Relaxed point defects in AuAg2In3O6 (C2/m)

Each is one defect in a periodic cell, named by the atoms that it adds and removes. Nearby atoms may have rearranged, and its site needn't be the most stable one. Unless it was free, the lattice is the bulk crystal's, which may come from another functional.

In in place of one O atom (Ag12Au6In19O35, charge +1), loosely relaxed in r2SCAN+rVV10:
72
Lattice="0 -9.8311 0 6.6232 -4.9155 6.2947 -10.3685 -4.9155 6.2531" pbc="T T T"
Au 0.035 -6.574 0.042
Au 0.292 -9.732 1.175
O -2.817 -11.488 2.118
O -2.825 -8.149 2.118
O 0.022 -6.512 2.069
O 0.025 -3.296 2.054
O -2.798 -4.908 2.155
In -0.917 -11.466 3.089
In -3.763 -9.824 3.133
In -0.93 -8.155 3.13
In -3.772 -6.538 3.209
In 1.932 -6.538 3.171
In -0.918 -4.898 3.2
In -3.764 -3.27 3.21
In 1.933 -3.275 3.155
In 1.99 -9.825 3.253
O 0.94 -11.466 4.206
O -4.721 -11.448 4.196
O -1.822 -9.821 4.206
O -4.718 -8.196 4.197
O 0.941 -8.176 4.227
O 3.877 -6.448 4.218
O 0.981 -4.901 4.215
O 3.858 -3.387 4.218
O -1.83 -13.073 4.264
O 3.834 -9.831 4.326
O -1.843 -6.547 4.277
O -4.711 -4.901 4.26
In 4.98 -5.086 5.669
Ag -4.644 -11.584 6.235
Ag -7.652 -9.83 6.198
Ag -4.64 -8.084 6.241
Ag -4.684 -14.751 6.342
Ag 0.931 -14.731 6.289
Ag -7.58 -13.134 6.312
Au -1.845 -13.089 6.293
Ag 3.375 -12.725 6.326
Ag 0.813 -11.441 6.294
Au -1.84 -9.838 6.255
Au -10.328 -8.189 6.281
Ag 0.706 -8.249 6.304
Au -1.863 -6.558 6.304
Ag -7.561 -6.514 6.303
Ag 3.858 -9.853 6.389
Ag 3.17 -7.064 6.361
O -1.863 -13.101 8.322
O -4.629 -11.571 8.287
O -7.58 -9.829 8.264
O -1.841 -9.832 8.294
O -4.633 -8.093 8.297
O -1.87 -6.574 8.332
O -7.451 -16.406 8.389
O -4.679 -14.757 8.427
O 0.977 -14.749 8.35
O -7.457 -13.073 8.404
O 0.98 -11.453 8.372
O 0.976 -8.208 8.373
In -5.611 -9.831 8.985
In 0.032 -16.393 9.418
In -2.793 -14.752 9.413
In 0.036 -13.099 9.413
In -2.789 -11.456 9.419
In -2.797 -8.218 9.437
In -5.602 -16.401 9.489
In -5.595 -13.102 9.473
In 0.037 -9.83 9.455
O -0.923 -14.744 10.436
O -3.859 -9.844 10.368
O -0.936 -18.032 10.509
O -3.701 -13.098 10.549
O -0.933 -11.459 10.504
O -3.704 -16.404 10.564

In in place of one O atom (Ag12Au6In19O35, charge +3), loosely relaxed in r2SCAN+rVV10:
72
Lattice="0 -9.8311 0 6.6232 -4.9155 6.2947 -10.3685 -4.9155 6.2531" pbc="T T T"
Au -0.082 -6.542 0.066
Au -0.538 -9.449 0.884
O -0.056 -3.264 1.987
O -2.887 -11.434 2.1
O -2.851 -8.153 2.132
O -0.062 -6.497 2.09
O -2.864 -4.894 2.125
In -1.008 -11.452 3.081
In 1.875 -6.5 3.135
In 1.867 -3.25 3.074
In -3.832 -9.8 3.174
In 1.923 -9.785 3.16
In -3.847 -6.512 3.186
In -0.993 -4.86 3.196
In -3.83 -3.254 3.175
In -1.019 -8.067 3.29
O 0.876 -11.388 4.069
O -1.902 -13.036 4.246
O 3.703 -13.045 4.237
O -4.76 -11.44 4.228
O -1.857 -9.809 4.219
O 3.748 -9.841 4.243
O 0.904 -8.193 4.15
O 0.913 -4.855 4.179
O -4.761 -8.156 4.276
O -1.947 -6.469 4.322
O 3.733 -6.549 4.266
O -4.775 -4.885 4.257
In -8.975 -5.881 5.999
Ag 0.843 -11.434 6.234
Ag -4.613 -14.658 6.325
Ag 0.921 -14.671 6.27
Ag -7.512 -13.077 6.267
Au -1.871 -13.079 6.277
Ag 3.664 -13.032 6.332
Ag -4.774 -11.475 6.293
Ag -7.491 -9.831 6.272
Au -1.781 -9.849 6.261
Ag 3.728 -9.836 6.336
Ag 0.92 -8.191 6.265
Ag -6.434 -7 6.285
Ag 3.696 -6.531 6.331
Ag -4.246 -8.467 6.35
Au -1.919 -6.518 6.353
O -7.677 -6.481 8.122
O -7.563 -13.087 8.323
O -1.889 -13.137 8.314
O -7.503 -9.801 8.339
O -1.875 -9.816 8.294
O -4.716 -14.745 8.403
O 0.941 -14.718 8.352
O -4.78 -11.46 8.371
O 0.896 -11.47 8.373
O 0.938 -8.185 8.353
O -1.923 -6.583 8.378
O -4.691 -8.229 8.452
In -2.857 -11.479 9.231
In -5.666 -16.382 9.435
In 0.007 -16.37 9.396
In -5.682 -13.098 9.449
In -0.009 -13.106 9.434
In 0 -9.812 9.42
In -2.83 -14.77 9.453
In -5.651 -9.827 9.537
In -2.832 -8.22 9.518
O -0.94 -18.022 10.513
O -0.952 -14.735 10.496
O -3.751 -13.097 10.507
O -3.79 -16.39 10.591
O -1.065 -11.413 10.597
O -3.645 -9.941 10.618
Au -3.758 -13.165 12.518

In in place of one O atom (Ag12Au6In19O35, charge -1), loosely relaxed in r2SCAN+rVV10:
72
Lattice="0 -9.8311 0 6.6232 -4.9155 6.2947 -10.3685 -4.9155 6.2531" pbc="T T T"
Au 0.004 -6.548 0.053
O -2.79 -11.439 2.087
O -0.017 -9.767 2.067
O -2.778 -8.165 2.107
O 0.014 -6.535 2.09
O -2.755 -4.9 2.12
O -0.014 -3.305 2.083
In -0.91 -11.44 3.13
In -3.748 -9.808 3.138
In -3.755 -6.533 3.135
In 1.936 -6.55 3.144
In 1.933 -3.265 3.143
In -3.741 -3.246 3.11
In 1.922 -9.822 3.154
In -0.922 -8.164 3.199
In -0.908 -4.902 3.218
O 3.814 -13.065 4.212
O 0.953 -11.459 4.195
O -4.681 -11.445 4.231
O -4.664 -8.186 4.232
O 0.973 -8.174 4.21
O 3.812 -6.564 4.221
O -4.647 -4.872 4.193
O 0.993 -4.905 4.221
O -1.818 -13.045 4.264
O -1.847 -9.82 4.272
O 3.785 -9.833 4.253
O -1.856 -6.534 4.294
Ag -7.598 -9.86 6.249
Ag 1.011 -14.728 6.3
Au 6.456 -14.552 6.329
Ag -7.502 -13.158 6.268
Ag 3.812 -13.043 6.302
Au -1.715 -12.942 6.314
Ag 0.98 -11.458 6.278
Ag -4.68 -11.436 6.313
Au -1.817 -9.834 6.311
Ag 3.797 -9.846 6.329
Ag -4.399 -8.423 6.305
Ag 0.997 -8.16 6.287
Au -1.855 -6.57 6.321
Ag -8.581 -6.543 6.289
Ag 3.817 -6.541 6.297
Ag -6.016 -6.247 6.276
In -4.041 -14.375 6.351
Au 6.462 -8.352 6.353
O -7.482 -13.115 8.34
O -7.51 -9.833 8.33
O -1.852 -6.563 8.34
O -7.531 -6.538 8.313
O 0.987 -14.721 8.376
O -1.809 -13.033 8.363
O -4.64 -11.471 8.395
O 0.991 -11.465 8.356
O -1.849 -9.822 8.351
O -4.627 -8.218 8.381
O 0.987 -8.153 8.359
In 0.048 -16.354 9.444
In -5.603 -16.348 9.384
In -2.869 -14.721 9.401
In -5.605 -13.135 9.438
In -5.642 -9.821 9.418
In 0.072 -9.81 9.424
In 0.053 -13.089 9.488
In -2.776 -11.441 9.502
In -2.78 -8.181 9.47
O -0.894 -18.008 10.487
O -0.977 -14.74 10.459
O -0.866 -11.426 10.549
O -3.727 -16.397 10.574
O -3.749 -13.089 10.591
O -3.776 -9.78 10.553

In in place of one O atom (Ag12Au6In19O35, charge +2, atomic moments summing to 0.8 μB), loosely relaxed in r2SCAN+rVV10:
72
Lattice="0 -9.8311 0 6.6232 -4.9155 6.2947 -10.3685 -4.9155 6.2531" pbc="T T T"
Au -0.059 -6.566 0.073
Au -0.484 -9.494 1.054
O -0.027 -3.26 2
O -2.902 -11.445 2.102
O -0.055 -6.508 2.098
O -2.864 -4.887 2.127
O -2.86 -8.14 2.155
In -0.997 -11.437 3.071
In 1.913 -9.803 3.124
In 1.88 -6.514 3.143
In 1.885 -3.256 3.123
In -3.831 -9.8 3.167
In -3.844 -6.507 3.186
In -0.982 -4.854 3.166
In -3.826 -3.252 3.186
In -1.02 -8.068 3.334
O 0.877 -11.397 4.099
O -1.891 -13.035 4.231
O -4.769 -11.438 4.223
O -1.888 -9.815 4.233
O 0.921 -8.199 4.169
O 0.91 -4.87 4.185
O 3.736 -13.096 4.281
O 3.735 -9.825 4.265
O -4.763 -8.158 4.265
O 3.741 -6.55 4.266
O -1.943 -6.447 4.322
O -4.777 -4.884 4.26
In -8.991 -5.755 5.85
Ag 0.857 -11.413 6.235
Ag -4.654 -14.703 6.337
Ag 0.912 -14.69 6.271
Au -1.868 -13.097 6.256
Ag -7.506 -13.043 6.264
Ag -4.799 -11.474 6.28
Ag -7.52 -9.848 6.275
Au -1.825 -9.832 6.257
Ag 3.722 -9.816 6.344
Ag -4.331 -8.389 6.338
Ag 0.956 -8.194 6.271
Ag -6.62 -7.017 6.296
Au -1.922 -6.494 6.349
Ag 3.704 -6.526 6.331
Ag 3.724 -13.075 6.36
O -1.888 -13.162 8.288
O -7.548 -13.084 8.331
O -4.792 -11.48 8.348
O -7.512 -9.812 8.345
O -1.873 -9.804 8.276
O -7.545 -6.536 8.287
O -4.713 -14.754 8.421
O 0.937 -14.724 8.35
O 0.916 -11.467 8.354
O -4.701 -8.214 8.432
O 0.944 -8.182 8.353
O -1.926 -6.567 8.371
In -2.855 -11.488 9.172
In 0 -16.372 9.396
In -0.007 -13.105 9.416
In 0.005 -9.812 9.399
In -5.67 -16.388 9.48
In -2.836 -14.764 9.467
In -5.681 -13.108 9.464
In -5.648 -9.834 9.509
In -2.835 -8.212 9.477
O -0.947 -18.022 10.493
O -0.952 -14.735 10.495
O -3.742 -13.075 10.5
O -1.038 -11.431 10.495
O -3.661 -9.935 10.523
O -3.775 -16.402 10.597
Au -3.742 -13.114 12.523

In in place of one Ag atom (Ag11Au6In19O36, charge +2), loosely relaxed in r2SCAN+rVV10:
72
Lattice="0 -9.8311 0 6.6232 -4.9155 6.2947 -10.3685 -4.9155 6.2531" pbc="T T T"
O -0.001 -9.833 2.022
O -0.026 -6.552 2.03
O -0.026 -3.281 2.032
O -2.818 -11.458 2.096
O -2.817 -8.208 2.094
O -2.831 -4.916 2.111
In -0.931 -11.459 3.117
In 1.904 -9.833 3.121
In -0.931 -8.206 3.115
In -3.778 -6.572 3.097
In 1.891 -6.555 3.128
In -0.937 -4.916 3.133
In -3.778 -3.259 3.101
In 1.891 -3.278 3.125
In -3.779 -9.831 3.159
O 3.763 -13.105 4.221
O -4.726 -11.484 4.213
O 0.933 -11.466 4.187
O 3.811 -9.83 4.19
O -4.722 -8.171 4.211
O 0.93 -8.194 4.187
O 3.763 -6.554 4.224
O 0.922 -4.914 4.192
O -1.886 -13.094 4.259
O -1.869 -9.832 4.252
O -1.886 -6.569 4.259
O -4.689 -4.911 4.333
Ag -7.638 -13.062 6.239
Ag -7.573 -9.83 6.247
Ag -7.629 -6.582 6.238
Ag 0.989 -14.731 6.266
Ag 3.814 -13.135 6.3
Au -1.9 -13.036 6.277
Ag -4.747 -11.476 6.279
Au 6.59 -11.465 6.289
Ag 0.959 -11.441 6.267
Au -1.865 -9.837 6.277
Ag 3.842 -9.837 6.292
Ag -4.738 -8.203 6.278
Ag 0.947 -8.201 6.269
Au 6.594 -8.198 6.291
Au -1.892 -6.631 6.276
Ag 3.809 -6.551 6.301
In -4.03 -4.921 6.277
Au 6.612 -4.919 6.286
O -4.649 -14.747 8.236
O 0.969 -14.751 8.342
O -7.532 -13.109 8.312
O -1.898 -13.111 8.296
O -4.699 -11.475 8.347
O -7.539 -9.835 8.32
O -1.885 -9.835 8.303
O -4.697 -8.19 8.347
O -7.531 -6.559 8.31
O -1.897 -6.555 8.295
O 0.963 -11.442 8.357
O 0.963 -8.228 8.357
In -5.67 -16.4 9.402
In 0.029 -16.39 9.403
In -5.671 -13.094 9.402
In 0.031 -13.106 9.401
In -2.832 -11.462 9.419
In -5.674 -9.831 9.422
In 0.007 -9.832 9.439
In -2.832 -8.202 9.416
In -2.807 -14.747 9.495
O -0.946 -11.48 10.447
O -0.949 -8.181 10.447
O -3.769 -16.38 10.498
O -0.918 -14.744 10.453
O -3.77 -13.113 10.499
O -3.762 -9.831 10.505

In in place of one Ag atom (Ag11Au6In19O36, charge +1, atomic moments summing to 0.8 μB), relaxed in r2SCAN+rVV10:
72
Lattice="0 -9.8311 0 6.6232 -4.9155 6.2947 -10.3685 -4.9155 6.2531" pbc="T T T"
O -0.007 -9.833 2.025
O -0.016 -6.553 2.034
O -0.018 -3.281 2.035
O -2.819 -11.458 2.09
O -2.819 -8.207 2.088
O -2.82 -4.916 2.095
In -0.937 -11.464 3.121
In 1.9 -9.833 3.122
In -0.936 -8.201 3.119
In -3.782 -6.565 3.095
In 1.894 -6.556 3.13
In -0.938 -4.916 3.135
In -3.782 -3.264 3.097
In 1.894 -3.279 3.127
In -3.783 -9.831 3.153
O -1.881 -13.095 4.242
O 3.764 -13.107 4.222
O -4.723 -11.48 4.205
O 0.932 -11.468 4.179
O -1.87 -9.831 4.246
O 3.786 -9.83 4.207
O -4.722 -8.176 4.204
O 0.93 -8.194 4.183
O -1.88 -6.568 4.239
O 3.765 -6.552 4.223
O 0.929 -4.915 4.188
O -4.713 -4.911 4.253
Ag -7.629 -13.071 6.241
Ag -7.627 -6.582 6.239
In -4.091 -14.748 6.275
Ag 3.811 -13.131 6.298
Au -1.876 -13.039 6.276
Ag -4.721 -11.462 6.281
Ag 0.934 -11.458 6.258
Au 6.601 -11.473 6.297
Ag -7.557 -9.829 6.251
Au -1.875 -9.833 6.273
Ag 3.836 -9.835 6.293
Ag -4.723 -8.209 6.28
Ag 0.936 -8.193 6.26
Au 6.605 -8.191 6.298
Au -1.876 -6.62 6.273
Ag 3.81 -6.546 6.3
Ag 0.966 -4.909 6.265
Au 6.615 -4.918 6.289
O -4.672 -14.748 8.316
O 0.967 -14.748 8.341
O -7.534 -13.109 8.317
O -1.893 -13.113 8.312
O 0.958 -11.457 8.339
O -7.535 -9.835 8.322
O -1.888 -9.835 8.3
O 0.958 -8.209 8.339
O -7.532 -6.56 8.315
O -1.891 -6.556 8.31
O -4.697 -11.474 8.359
O -4.696 -8.193 8.357
In -5.667 -16.394 9.413
In 0.027 -16.388 9.404
In -5.668 -13.101 9.413
In 0.028 -13.106 9.403
In -2.825 -11.466 9.417
In -5.666 -9.831 9.422
In 0.012 -9.832 9.419
In -2.825 -8.199 9.415
In -2.81 -14.748 9.491
O -0.943 -11.473 10.449
O -0.944 -8.188 10.45
O -3.763 -16.389 10.514
O -0.919 -14.744 10.462
O -3.764 -13.105 10.515
O -3.755 -9.831 10.51

In in place of one Au atom (Ag12Au5In19O36, charge +2), loosely relaxed in r2SCAN+rVV10:
72
Lattice="0 -9.8311 0 6.6232 -4.9155 6.2947 -10.3685 -4.9155 6.2531" pbc="T T T"
O -0.015 -9.806 1.951
O -0.011 -6.569 2.022
O -0.007 -3.299 2.018
O -2.783 -8.208 2.074
O -2.811 -4.924 2.088
O -2.812 -1.646 2.07
In -0.945 -11.482 3.118
In -3.781 -9.846 3.149
In 1.913 -9.84 3.124
In -3.783 -6.554 3.144
In 1.912 -6.558 3.132
In 1.9 -3.287 3.116
In -0.944 -8.195 3.23
In -0.948 -4.914 3.156
In -3.783 -3.286 3.155
O 0.932 -11.462 4.142
O -1.868 -13.103 4.238
O -4.713 -11.477 4.216
O -1.863 -9.856 4.238
O 3.776 -9.833 4.235
O -4.703 -8.198 4.194
O 0.96 -8.201 4.172
O -1.877 -6.55 4.245
O 3.789 -6.555 4.232
O -4.722 -4.922 4.214
O 0.945 -4.923 4.168
O 3.785 -13.123 4.258
Ag -7.528 -13.139 6.233
Ag 0.903 -11.463 6.241
Ag -7.507 -9.812 6.233
Ag -7.481 -6.585 6.245
Ag -4.656 -14.754 6.291
In 6.444 -14.14 6.296
Au -1.869 -13.098 6.274
Ag 3.729 -13.135 6.315
Ag -4.634 -11.476 6.301
Au -10.354 -11.423 6.257
Au -1.872 -9.859 6.278
Ag 3.765 -9.819 6.31
Au -10.364 -8.243 6.254
Ag -4.674 -8.205 6.279
Ag 0.936 -8.2 6.268
Ag 3.786 -6.572 6.298
Au -1.873 -6.548 6.276
Ag 0.905 -4.933 6.257
O 0.983 -14.762 8.332
O -7.524 -13.119 8.298
O -1.871 -13.103 8.309
O 0.982 -11.481 8.324
O -1.883 -9.86 8.316
O -7.521 -9.843 8.308
O 0.968 -8.204 8.348
O -7.517 -6.57 8.318
O -1.865 -6.553 8.306
O -4.682 -14.76 8.381
O -4.662 -11.473 8.4
O -4.694 -8.198 8.38
In -2.794 -8.196 9.341
In -5.65 -16.386 9.42
In 0.043 -16.393 9.41
In -2.79 -14.744 9.388
In -5.638 -13.118 9.422
In 0.044 -13.118 9.387
In -2.795 -11.484 9.442
In -5.651 -9.843 9.389
In 0.04 -9.846 9.401
O -3.728 -16.393 10.534
O -0.926 -14.755 10.456
O -3.734 -13.13 10.531
O -0.921 -11.48 10.47
O -0.955 -8.209 10.465
O -3.746 -9.802 10.6

In in place of one Au atom (Ag12Au5In19O36, charge +1, atomic moments summing to 0.8 μB), loosely relaxed in r2SCAN+rVV10:
72
Lattice="0 -9.8311 0 6.6232 -4.9155 6.2947 -10.3685 -4.9155 6.2531" pbc="T T T"
O -0.005 -9.826 2.021
O -0.006 -6.56 2.04
O -0.004 -3.296 2.021
O -2.794 -8.203 2.096
O -2.81 -4.923 2.095
O -2.812 -1.645 2.084
In -0.935 -11.478 3.128
In 1.908 -9.841 3.132
In -3.778 -6.557 3.148
In 1.913 -6.557 3.132
In 1.909 -3.287 3.11
In -3.777 -9.841 3.152
In -0.935 -8.199 3.218
In -0.938 -4.916 3.153
In -3.776 -3.283 3.153
O -1.864 -13.106 4.239
O 3.782 -13.122 4.239
O -4.716 -11.476 4.212
O 0.946 -11.482 4.164
O -1.871 -9.852 4.248
O 3.775 -9.833 4.238
O -4.714 -8.196 4.199
O 0.965 -8.192 4.188
O 3.788 -6.552 4.229
O -1.872 -6.55 4.248
O -4.718 -4.921 4.21
O 0.952 -4.917 4.174
Ag -7.52 -13.119 6.234
Ag -7.524 -9.822 6.229
Ag -7.469 -6.58 6.241
Ag -4.675 -14.755 6.289
In 6.372 -14.187 6.292
Au -1.87 -13.104 6.274
Ag 3.68 -13.125 6.315
Ag -4.654 -11.487 6.291
Ag 0.927 -11.474 6.251
Au -10.35 -11.418 6.257
Au -1.87 -9.859 6.278
Ag 3.777 -9.821 6.313
Ag -4.685 -8.196 6.277
Ag 0.952 -8.194 6.273
Au 6.621 -8.235 6.294
Ag 3.772 -6.574 6.302
Au -1.87 -6.548 6.276
Ag 0.927 -4.924 6.258
O 0.984 -14.76 8.335
O -7.524 -13.119 8.306
O -1.873 -13.106 8.308
O 0.985 -11.48 8.328
O -1.867 -9.856 8.308
O -7.516 -9.845 8.305
O 0.976 -8.202 8.349
O -7.513 -6.563 8.314
O -1.864 -6.555 8.303
O -4.687 -14.754 8.375
O -4.672 -11.489 8.378
O -4.694 -8.188 8.364
In -2.798 -8.2 9.35
In -5.649 -16.386 9.423
In 0.04 -16.393 9.407
In -2.798 -14.747 9.392
In -5.646 -13.117 9.424
In 0.042 -13.116 9.387
In -2.8 -11.479 9.431
In -5.641 -9.843 9.385
In 0.04 -9.842 9.401
O -0.925 -14.751 10.448
O -3.727 -16.384 10.516
O -3.735 -13.128 10.526
O -0.917 -11.48 10.461
O -3.733 -9.823 10.527
O -0.945 -8.204 10.456
